Relaxed point defects in CdThK2S4 (P2/m)

Each is one defect in a periodic cell, named by the atoms that it adds and removes. Nearby atoms may have rearranged, and its site needn't be the most stable one. Unless it was free, the lattice is the bulk crystal's, which may come from another functional.

P in place of one S atom (Cd6K12PS23Th6, charge -1), loosely relaxed in r2SCAN:
48
Lattice="6.9871 -8.2713 -0.0958 2.422 8.2713 -7.3964 4.5651 8.2713 7.3006" pbc="T T T"
S 3.527 6.189 -5.992
S 7.006 4.104 -5.895
K 8.202 -2.046 -3.791
K 8.212 2.058 -3.795
K 4.707 4.171 -3.763
K 8.206 6.176 -3.791
K 4.685 8.281 -3.754
K 4.735 0.005 -3.739
S 9.445 0.017 -1.716
S 9.425 4.139 -1.71
S 12.821 6.211 -1.668
S 9.401 8.268 -1.696
S 5.853 -2.124 -1.578
S 2.423 0.005 -1.634
S 5.86 2.12 -1.584
S 2.417 4.158 -1.625
S 5.861 6.221 -1.531
S 5.863 10.364 -1.521
Th 10.469 2.061 -0.152
Th 10.497 6.204 -0.151
Th 10.483 10.344 -0.151
Cd 6.997 -4.138 -0.12
Cd 6.969 4.146 -0.097
Th 3.475 6.22 -0.071
Cd 6.987 8.278 -0.096
Cd 7.012 12.415 -0.124
Th 3.535 -2.036 -0.029
Cd 0.05 0.003 -0.042
Th 3.539 2.054 -0.041
Cd 6.719 0.007 0.135
S 8.146 -2.073 1.341
S 8.14 2.102 1.34
S 8.139 6.211 1.34
S 1.115 2.096 1.4
S 11.558 4.141 1.41
S 11.569 8.272 1.4
S 8.14 10.326 1.353
P 4.536 0.006 1.544
S 4.589 4.18 1.497
S 4.575 8.28 1.509
K 9.241 -0.004 3.529
K 9.258 4.126 3.545
K 5.78 2.096 3.608
K 2.292 4.121 3.625
K 5.788 6.213 3.602
K 5.784 10.352 3.602
S 10.399 2.038 5.734
S 6.974 4.126 5.699

P in place of one S atom (Cd6K12PS23Th6, charge +1), loosely relaxed in r2SCAN:
48
Lattice="6.9871 -8.2713 -0.0958 2.422 8.2713 -7.3964 4.5651 8.2713 7.3006" pbc="T T T"
S 6.985 4.289 -5.765
S 3.593 6.078 -5.806
K 8.146 -2.128 -3.736
K 8.055 2.047 -3.707
K 4.72 4.117 -3.697
K 11.696 4.174 -3.731
K 8.194 6.342 -3.735
K 4.718 8.126 -3.597
S 9.385 -0.008 -1.665
S 9.375 4.111 -1.704
S 2.411 -0.084 -1.627
S 2.44 4.219 -1.596
S 9.518 8.319 -1.639
S 5.843 10.287 -1.55
S 5.749 2.07 -1.535
S 5.898 6.162 -1.46
S 5.877 14.357 -1.49
S 5.876 -1.917 -1.436
Th 3.416 2.063 -0.197
Cd 7.046 0.101 -0.101
Th 10.504 2.059 -0.116
Cd 7.047 4.14 -0.105
Th 10.449 6.191 -0.114
Cd 7.084 8.298 -0.077
Th 10.769 10.349 -0.073
Cd 7.069 12.266 -0.099
Th 3.47 -2.057 0.001
Th 3.544 6.196 -0.002
P 6.864 -6.198 0.053
Cd 7.001 -3.651 0.111
Cd 6.996 16.071 0.071
S 8.082 2.094 1.329
S 8.273 10.322 1.304
S 11.56 4.108 1.41
S 8.099 6.197 1.357
S 8.206 -1.933 1.505
S 4.348 0.128 1.545
S 4.38 4.022 1.531
S 11.514 8.131 1.513
S 4.614 8.276 1.519
K 9.249 4.25 3.529
K 9.219 8.241 3.542
K 5.931 10.348 3.509
K 9.339 -0.008 3.59
K 5.805 2.075 3.637
K 5.759 6.119 3.61
S 10.47 2.158 5.436
S 7.069 4.109 5.77

P in place of one S atom (Cd6K12PS23Th6, charge +3), loosely relaxed in r2SCAN:
48
Lattice="6.9871 -8.2713 -0.0958 2.422 8.2713 -7.3964 4.5651 8.2713 7.3006" pbc="T T T"
S 6.873 4.132 -5.881
S 3.399 6.271 -5.88
K 8.316 6.134 -3.863
K 8.215 2.02 -3.816
K 4.617 4.164 -3.763
K 8.077 -2.077 -3.724
K 4.753 8.153 -3.645
K 4.945 12.239 -3.632
S 5.898 2.084 -1.714
S 9.448 4.05 -1.715
S 12.771 6.047 -1.668
S 9.371 8.201 -1.677
S 9.467 -0.14 -1.633
S 6.021 6.114 -1.628
S 5.694 -1.874 -1.509
S 5.847 10.219 -1.497
S 2.45 4.172 -1.405
S 2.257 0.214 -1.324
Cd 6.123 -4.133 -0.474
Cd 7.097 0.06 -0.363
Cd 13.721 8.025 -0.343
Th 10.504 2.023 -0.113
Cd 7.18 4.1 -0.113
Th 10.436 6.148 -0.118
Cd 7.084 8.259 -0.096
Th 10.317 10.291 -0.119
Th 3.866 2.072 -0.024
Th 3.918 6.234 -0.007
Cd 6.877 12.331 -0.026
Th 3.283 -2.006 0.054
P 8.432 -4.328 0.414
S 8.072 1.876 1.28
S 8.485 -2.435 1.374
S 8.111 6.176 1.361
S 11.557 8.257 1.39
S 8.045 10.351 1.405
S 4.848 4.102 1.544
S 11.502 4.097 1.454
S 4.53 -0.001 1.586
S 4.658 8.293 1.591
K 9.245 -0.113 3.546
K 9.116 4.063 3.494
K 9.118 8.273 3.521
K 5.83 2.007 3.686
K 5.818 6.28 3.72
K 5.724 10.391 3.701
S 10.258 1.907 5.718
S 6.945 4.172 5.767

P in place of one S atom (Cd6K12PS23Th6, atomic moments summing to 0.5 μB), loosely relaxed in r2SCAN:
48
Lattice="6.9871 -8.2713 -0.0958 2.422 8.2713 -7.3964 4.5651 8.2713 7.3006" pbc="T T T"
S 7.014 4.115 -5.89
S 3.614 6.244 -5.938
K 8.217 -2.058 -3.802
K 8.222 2.069 -3.795
K 4.708 0.011 -3.74
K 4.713 4.158 -3.744
K 8.189 6.148 -3.731
K 4.706 8.277 -3.689
K 4.715 12.398 -3.723
S 9.345 0.01 -1.655
S 9.408 4.126 -1.666
S 9.4 8.262 -1.674
S 2.422 -0.002 -1.613
S 2.4 4.167 -1.611
S 12.853 6.186 -1.594
S 5.863 -2.078 -1.542
S 5.864 2.097 -1.536
S 5.823 6.217 -1.506
S 5.822 10.325 -1.499
Cd 6.981 -4.15 -0.077
Th 3.512 -2.089 -0.074
Cd 6.983 0.001 -0.099
Th 3.501 2.093 -0.082
Th 10.46 2.068 -0.106
Cd 6.956 4.152 -0.05
Th 10.483 6.2 -0.123
Cd 6.97 8.271 -0.071
Th 10.485 10.334 -0.132
Cd 6.997 12.404 -0.09
Cd 0.056 0 -0.007
Th 3.465 6.206 -0.028
S 8.097 -2.087 1.371
S 8.096 2.07 1.378
S 11.552 4.132 1.441
S 8.118 6.21 1.36
S 11.555 8.27 1.427
S 8.117 10.358 1.35
P 4.647 0.004 1.525
S 1.187 2.039 1.459
S 4.57 4.159 1.512
S 4.546 8.268 1.537
K 9.247 -0.011 3.579
K 9.264 4.131 3.572
K 5.772 6.207 3.615
K 5.775 10.34 3.616
K 5.761 2.109 3.657
S 6.971 4.116 5.704
S 10.427 2.057 5.786

P in place of one S atom (Cd6K12PS23Th6, charge +2, atomic moments summing to 0.5 μB), loosely relaxed in r2SCAN:
48
Lattice="6.9871 -8.2713 -0.0958 2.422 8.2713 -7.3964 4.5651 8.2713 7.3006" pbc="T T T"
S 7.081 4.175 -5.884
S 3.612 5.939 -5.824
K 8.211 2.043 -3.796
K 11.657 4.104 -3.816
K 8.194 6.291 -3.758
K 8.178 -2.079 -3.732
K 4.8 4.118 -3.676
K 4.696 8.149 -3.648
S 9.407 -0.003 -1.655
S 9.37 4.111 -1.703
S 9.503 8.344 -1.672
S 2.47 -0.005 -1.599
S 5.93 2.094 -1.581
S 2.431 4.204 -1.564
S 12.791 6.07 -1.632
S 5.819 -1.811 -1.537
S 5.882 6.196 -1.476
S 5.848 10.289 -1.522
Cd 7.028 -3.583 -0.194
Th 3.637 2.093 -0.172
Cd 7.098 0.108 -0.078
Th 10.483 2.073 -0.109
Cd 7.037 4.154 -0.073
Th 10.387 6.194 -0.141
Cd 6.913 12.269 -0.051
Th 3.49 -2.033 -0.002
Th 3.556 6.219 0.022
Cd 6.947 8.257 -0.047
Th 10.427 10.359 -0.025
P 7.561 -6.578 0.118
Cd 6.787 15.871 0.218
S 8.12 2.092 1.392
S 11.556 4.151 1.429
S 8.082 6.204 1.373
S 8.129 10.32 1.389
S 8.162 -1.992 1.456
S 4.499 4.078 1.549
S 11.503 8.222 1.463
S 4.411 0.089 1.555
S 4.608 8.302 1.578
K 9.22 8.281 3.525
K 9.368 0.065 3.649
K 5.79 2.083 3.644
K 9.301 4.218 3.562
K 5.851 10.375 3.606
K 5.782 6.154 3.668
S 7.109 4.109 5.743
S 10.733 2.394 6.015
